Relaxed structures: Fd-3m Bi2Ru2O7(111) on P63/mmc BN(0001)

1 cell of Bi2Ru2O7(111) on 9 of BN(0001), with [1-10] along [11-20]; the film is strained by +3.4% and +3.4% in the plane and −1.8% along its normal. The learned potential PET-MAD placed the film on the substrate, for up to three pairs of terminations. DFT then relaxed up to 6 Å on each side of the interface, with the rest of the substrate held and the rest of the film rigid, and the same atoms of each slab alone.

The interface (54 B, 8 Bi, 54 N, 28 O and 8 Ru atoms), relaxed in r2SCAN+rVV10:
152
Lattice="7.5069 0 0 -3.7534 6.5011 0 0 0 43.2" pbc="T T F"
N 1.268 0.723 7.104
N 3.77 0.723 7.104
N 6.272 0.723 7.104
B 0.017 1.445 7.104
B 2.519 1.445 7.104
B 5.021 1.445 7.104
N 0.016 2.89 7.104
N 2.519 2.89 7.104
N 5.021 2.89 7.104
B -1.234 3.612 7.104
B 1.268 3.612 7.104
B 3.77 3.612 7.104
N -1.235 5.057 7.104
N 1.268 5.057 7.104
N 3.77 5.057 7.104
B -2.486 5.779 7.104
B 0.017 5.779 7.104
B 2.519 5.779 7.104
B 1.242 0.713 10.427
B 3.744 0.713 10.427
B 6.246 0.713 10.427
N -0.01 1.436 10.427
N 2.493 1.436 10.427
N 4.995 1.436 10.427
B -0.01 2.88 10.427
B 2.493 2.88 10.427
B 4.995 2.88 10.427
N -1.261 3.603 10.427
N 1.241 3.603 10.427
N 3.744 3.603 10.427
B -1.261 5.047 10.427
B 1.242 5.047 10.427
B 3.744 5.047 10.427
N -2.512 5.77 10.427
N -0.01 5.77 10.427
N 2.492 5.77 10.427
N 1.251 0.722 13.796
N 3.753 0.722 13.796
N 6.256 0.722 13.796
B 0 1.445 13.796
B 2.502 1.445 13.796
B 5.005 1.445 13.796
N 0 2.889 13.796
N 2.502 2.889 13.796
N 5.005 2.889 13.796
B -1.251 3.612 13.796
B 1.251 3.612 13.796
B 3.753 3.612 13.796
N -1.251 5.056 13.796
N 1.251 5.056 13.796
N 3.753 5.056 13.796
B -2.502 5.779 13.796
B 0 5.779 13.796
B 2.502 5.779 13.796
B 1.251 0.722 17.031
B 3.753 0.722 17.031
B 6.256 0.722 17.031
N 0 1.445 17.031
N 2.502 1.445 17.031
N 5.005 1.445 17.031
B 0 2.889 17.031
B 2.502 2.889 17.031
B 5.005 2.889 17.031
N -1.251 3.612 17.031
N 1.251 3.612 17.031
N 3.753 3.612 17.031
B -1.251 5.056 17.031
B 1.251 5.056 17.031
B 3.753 5.056 17.031
N -2.502 5.779 17.031
N 0 5.779 17.031
N 2.502 5.779 17.031
N 3.802 0.748 20.281
N 1.303 0.75 20.287
N 6.304 0.752 20.287
B 0.05 1.47 20.29
B 2.553 1.474 20.287
B 5.052 1.473 20.286
N 0.049 2.915 20.293
N 2.55 2.919 20.291
N 5.056 2.918 20.29
B -1.201 3.641 20.29
B 1.298 3.64 20.289
B 3.804 3.639 20.29
N -1.203 5.086 20.292
N 1.303 5.085 20.291
N 3.802 5.082 20.287
B -2.456 5.806 20.293
B 0.05 5.804 20.286
B 2.555 5.808 20.291
B 3.853 0.777 23.441
N 2.603 1.494 23.421
N 5.102 1.494 23.445
B 1.353 0.763 23.525
B 6.352 0.767 23.545
N 0.101 1.496 23.527
B 2.617 2.932 23.508
N 0.101 5.832 23.515
B 0.095 2.932 23.567
B 5.093 2.931 23.553
N -1.156 3.656 23.626
N 1.355 3.657 23.605
B -1.155 5.11 23.573
B 1.356 5.116 23.557
N -2.387 5.832 23.61
N 2.589 5.832 23.62
N 3.851 3.645 23.659
B 3.859 5.12 23.976
O 3.862 5.101 25.659
O 6.235 1 26.043
O 1.622 0.855 26.097
Bi 2.36 3.709 26.496
O 0.264 4.421 26.63
Ru 0.116 0.193 26.846
Bi -1.484 3.212 27.112
Bi -0.122 6.485 27.088
O 3.804 2.461 27.698
O 2.637 5.506 27.892
O -2.029 5.645 27.912
O 0.001 1.743 28.025
O 0.2 6.111 29.324
O -1.295 3.517 29.378
O 1.709 3.506 29.567
Bi 3.671 2.387 29.827
Ru 0.226 2.207 29.854
Ru 2.113 5.449 29.856
Ru -1.681 5.457 29.866
O 1.701 0.901 30.193
O 6.293 0.867 30.333
O 3.95 4.793 30.284
O -1.226 5.246 31.699
O 0.118 2.629 31.752
O 1.724 5.252 31.765
O 3.902 2.305 32.268
Bi 5.95 1.292 32.585
Ru 0.174 4.402 32.722
Bi 3.781 4.445 32.886
Bi 2.157 1.071 32.962
O -1.359 3.466 33.652
O 1.764 3.502 33.654
O 0.129 6.164 33.695
O 0.092 0.205 33.871
O 2.468 1.369 35.213
O 3.932 3.901 35.17
O 5.435 1.363 35.544
Ru -1.67 3.415 35.537
Ru 2.047 3.354 35.551
Ru 0.183 6.408 35.596
Bi -0.131 0.475 35.938
O 0.176 2.664 35.911
O 1.67 5.219 35.949
O -1.127 5.137 35.973

The strained slab of Fd-3m Bi2Ru2O7(111) alone (8 Bi, 28 O and 8 Ru atoms), relaxed in r2SCAN+rVV10:
44
Lattice="7.5069 0 0 -3.7534 6.5011 0 0 0 24" pbc="T T F"
O 6.652 0.848 6.866
O 1.941 0.865 7.19
O 4.207 4.858 7.206
O 0.285 4.666 7.471
Ru 0.313 0.189 7.968
Bi 2.355 3.78 7.974
Bi 3.804 0.186 8.127
Bi -1.522 3.619 8.166
O 3.998 2.564 8.863
O -1.783 5.691 9.063
O 2.698 5.737 9.068
O 0.326 1.629 9.173
O -1.141 3.58 10.476
O 1.89 3.582 10.487
O 0.365 6.177 10.524
Ru 0.37 2.229 10.941
Bi 3.883 2.472 10.981
Ru -1.485 5.542 11.021
Ru 2.246 5.556 10.982
O 1.88 0.976 11.39
O 4.109 4.869 11.406
O 6.435 0.947 11.465
O -1.051 5.307 12.828
O 0.292 2.69 12.881
O 1.899 5.313 12.894
O 4.076 2.365 13.397
Bi 6.124 1.352 13.714
Ru 0.348 4.463 13.852
Bi 3.955 4.505 14.015
Bi 2.331 1.132 14.091
O -1.185 3.526 14.781
O 1.938 3.563 14.784
O 0.303 6.225 14.824
O 0.266 0.266 15.001
O 2.642 1.429 16.342
O 4.107 3.962 16.3
O 5.609 1.423 16.673
Ru 2.221 3.415 16.68
Ru -1.496 3.475 16.666
Ru 0.357 6.468 16.725
O 0.35 2.725 17.04
Bi 0.043 0.535 17.067
O -0.953 5.198 17.102
O 1.844 5.279 17.078

The strained slab of Fd-3m Bi2Ru2O7(111) alone (8 Bi, 28 O and 8 Ru atoms), relaxed in r2SCAN+rVV10:
44
Lattice="7.5069 0 0 -3.7534 6.5011 0 0 0 24" pbc="T T F"
O -0.618 3.489 6.942
Bi 1.884 2.61 7.034
O 3.942 3.512 6.985
O -2.093 5.884 6.972
Ru -0.353 5.357 7.346
Ru 3.617 5.493 7.34
Ru 5.466 2.217 7.381
O 1.659 4.767 7.447
O 6.802 0.829 7.535
O 3.895 0.886 7.705
O 1.748 2.312 9.1
O 5.372 2.545 9.24
O -0.612 5.25 9.208
O 3.851 5.257 9.208
Bi 3.566 1.085 9.946
Ru -2.119 4.375 10.149
Bi -0.172 1.157 10.278
Bi 1.778 4.346 10.297
O 5.468 0.095 10.733
O 3.802 3.537 11.105
O -2.185 6.081 11.127
O -0.621 3.449 11.184
O 0.139 1.3 12.546
O 1.639 3.843 12.523
O 3.169 1.282 12.633
Ru 3.493 3.328 13.045
Ru -2.152 6.418 13.03
Bi 5.147 0.344 13.149
Ru -0.177 3.244 13.075
O 4.021 5.128 13.445
O 5.366 2.606 13.528
O -0.597 5.227 13.606
O 0.262 2.971 14.857
O 1.598 0.39 14.972
O 3.094 3.026 14.985
O 5.036 0.367 15.334
Bi 3.578 5.892 15.947
Bi -0.539 5.662 15.987
Ru 1.505 2.347 16.097
Bi 4.819 2.388 16.192
O -2.416 4.673 16.757
O 0.158 1.269 16.947
O 2.996 1.324 16.919
O 1.512 3.801 17.075
